Relaxed structures: GaAs/AlAs on GaAs0.4375P0.5625(001)

Each layer is strained to the substrate's lattice, and an alloy is one quasirandom cell.

A superlattice of the two layers (Al6As12Ga6), relaxed in r2SCAN:
24
Lattice="3.9103 0 0 0 3.9103 0 0 0 34.6504" pbc="T T T"
Ga 0 0 0.711
As 1.955 0 2.151
Ga 1.955 1.955 3.591
As 0 1.955 5.031
Ga 0 0 6.471
As 1.955 0 7.912
Ga 1.955 1.955 9.352
As 0 1.955 10.792
Ga 0 0 12.232
As 1.955 0 13.671
Ga 1.955 1.955 15.111
As 0 1.955 16.556
Al 0 0 17.998
As 1.955 0 19.446
Al 1.955 1.955 20.893
As 0 1.955 22.34
Al 0 0 23.788
As 1.955 0 25.235
Al 1.955 1.955 26.683
As 0 1.955 28.131
Al 0 0 29.578
As 1.955 0 31.026
Al 1.955 1.955 32.474
As 0 1.955 33.917
